Relaxed surfaces of SrSnAu2Se4 (C2221)

Miller indices refer to the conventional cell with roughly a = 6.9 Å, b = 11.2 Å, c = 11.2 Å. A slab's termination, or an adsorbate's site, needn't be the most stable one. Unless it was free, the lattice is the bulk crystal's, which may come from another functional.

A (011) slab (12 Au, 24 Se, 6 Sn and 6 Sr atoms), relaxed in r2SCAN:
48
Lattice="7.0236 0 0 0 15.8735 0 0 0 26.4286" pbc="T T F"
Se 5.477 1.634 7.743
Se 4.765 9.735 7.683
Se 1.625 14.502 7.687
Au 3.572 0.104 7.761
Se 2.167 6.152 7.799
Au 0.062 6.493 9.001
Sn 3.434 8 9.039
Au 6.814 9.547 9.009
Sn 0.066 0.145 9.072
Sr 3.486 12.229 9.313
Sr 3.561 3.866 9.777
Se 1.809 9.546 10.387
Se 5.124 6.621 10.463
Au 3.613 0.145 10.71
Se 1.561 1.484 10.743
Se 5.606 14.576 10.67
Se 5.011 10.559 11.669
Au 0.023 11.919 11.738
Se 1.506 5.61 11.792
Se 1.971 13.43 11.773
Se 5.533 2.449 11.886
Sr 0.02 8.261 13.01
Au 3.498 2.562 13.22
Sn 0.013 4.07 13.214
Au 3.498 5.577 13.209
Sn 3.551 12.007 13.214
Sr 0.02 15.753 13.419
Se 5.533 5.691 14.543
Se 1.506 2.53 14.637
Se 1.971 10.583 14.656
Au 0.023 12.094 14.69
Se 5.011 13.455 14.76
Se 1.561 6.656 15.685
Au 3.613 7.995 15.719
Se 5.606 9.437 15.759
Se 5.124 1.519 15.966
Se 1.809 14.467 16.041
Sr 3.561 4.273 16.652
Sr 3.486 11.784 17.116
Sn 3.434 0.14 17.389
Au 0.062 1.646 17.427
Sn 0.066 7.995 17.357
Au 6.814 14.466 17.419
Se 2.167 1.987 18.63
Se 5.477 6.506 18.685
Au 3.572 8.035 18.667
Se 1.625 9.511 18.742
Se 4.765 14.278 18.746

A (001) slab (8 Au, 16 Se, 4 Sn and 4 Sr atoms), relaxed in r2SCAN with the first 10 atoms held:
32
Lattice="7.0236 0 0 0 11.0798 0 0 0 26.7668" pbc="T T F"
Au 3.415 0.974 11.66
Au 6.927 6.514 11.66
Se 5.458 0.082 12.662
Se 1.947 5.622 12.662
Sr 0 3.037 13.383
Sr 3.512 8.577 13.383
Se 1.565 0.082 14.105
Se 5.077 5.622 14.105
Au 3.608 0.974 15.107
Au 0.096 6.514 15.107
Se 2.042 5.538 8.327
Se 5.73 10.763 8.332
Sr 6.945 7.804 8.594
Au 0.011 4.588 9.333
Au 3.619 10.121 9.389
Se 5.117 3.485 10.383
Sn 3.404 5.365 10.515
Sn 6.972 0.027 10.557
Se 1.692 9.18 10.593
Se 1.445 2.085 10.705
Se 4.87 7.509 10.761
Se 5.665 1.969 16.006
Se 2.067 7.625 16.062
Se 1.819 3.64 16.174
Sn 3.563 5.567 16.21
Sn 0.108 10.905 16.252
Se 5.419 9.024 16.384
Au 6.917 4.582 17.378
Au 3.501 10.128 17.434
Sr 3.591 2.264 18.173
Se 4.805 5.223 18.435
Se 1.47 11.078 18.44

A (010) slab (8 Au, 16 Se, 4 Sn and 4 Sr atoms), relaxed in r2SCAN:
32
Lattice="7.0236 0 0 0 11.3668 0 0 0 27.0133" pbc="T T F"
Sr 0 8.525 8.405
Se 1.288 5.753 8.482
Se 5.736 11.297 8.482
Au 3.304 6.668 9.546
Au 3.72 10.382 9.546
Sn 0.116 0.137 10.656
Sn 6.908 5.546 10.656
Se 5.284 7.608 10.657
Se 1.74 9.442 10.657
Se 1.613 2.183 10.849
Se 5.411 3.501 10.849
Au 3.627 1.088 11.685
Au 3.396 4.595 11.685
Se 5.581 0.006 12.692
Se 1.442 5.677 12.692
Sr 3.512 8.525 13.395
Sr 0 2.842 13.619
Se 4.954 5.689 14.322
Se 2.07 11.361 14.322
Au 6.908 6.771 15.328
Au 0.116 10.279 15.328
Se 1.899 7.866 16.164
Se 5.125 9.184 16.164
Se 5.251 1.925 16.356
Se 1.772 3.759 16.356
Sn 3.396 5.821 16.357
Sn 3.628 11.23 16.357
Au 0.208 0.984 17.467
Au 6.816 4.699 17.467
Se 2.224 0.07 18.532
Se 4.8 5.614 18.532
Sr 3.512 2.842 18.608

A (021) slab (12 Au, 24 Se, 6 Sn and 6 Sr atoms), relaxed in r2SCAN with the first 25 atoms held:
48
Lattice="7.0236 0 0 -3.5118 12.645 0 0 0 31.5401" pbc="T T F"
Sn 0.094 0 11.987
Se 1.453 6.108 12.68
Se 1.565 1.87 12.989
Sr 0 8.994 12.992
Au 3.608 0.579 13.352
Se 5.458 3.167 13.621
Se 2.059 11.845 13.88
Au 3.415 6.541 14.091
Sn -0.094 5.109 14.477
Au 3.415 3.677 14.862
Se -1.453 11.018 15.073
Se -1.565 7.051 15.332
Au 3.608 9.639 15.601
Sr 0 1.224 15.961
Se 1.565 8.348 15.964
Se 1.453 4.11 16.273
Sn 0.094 10.218 16.966
Se 4.964 3.681 17.66
Sr 3.512 6.567 17.972
Se 1.565 12.088 17.969
Au 3.608 10.797 18.332
Se 1.947 0.74 18.601
Se -1.453 9.418 18.86
Au -0.096 4.114 19.071
Sn 3.418 2.682 19.456
Se 4.692 8.377 7.359
Sr 3.425 10.932 8.575
Se 2.065 5.039 8.663
Au -0.307 8.686 8.706
Sn 3.366 7.173 9.259
Au -0.012 5.787 9.717
Se 5.694 0.81 9.9
Se 1.681 9.05 10.094
Au 0.189 12.158 10.468
Se -1.795 10.81 10.972
Se 5.101 6.506 11.062
Sr 3.352 3.92 11.461
Au -0.114 1.23 19.856
Se 2.105 8.671 20.007
Se 1.979 4.666 20.212
Au 0.155 7.295 20.633
Sr 0.243 11.254 20.767
Se 5.059 6.135 20.968
Se 4.908 1.568 21.236
Sn 3.705 8.063 21.993
Se -1.868 10.064 22.738
Au 0.176 8.79 23.163
Se 2.12 7.556 23.895
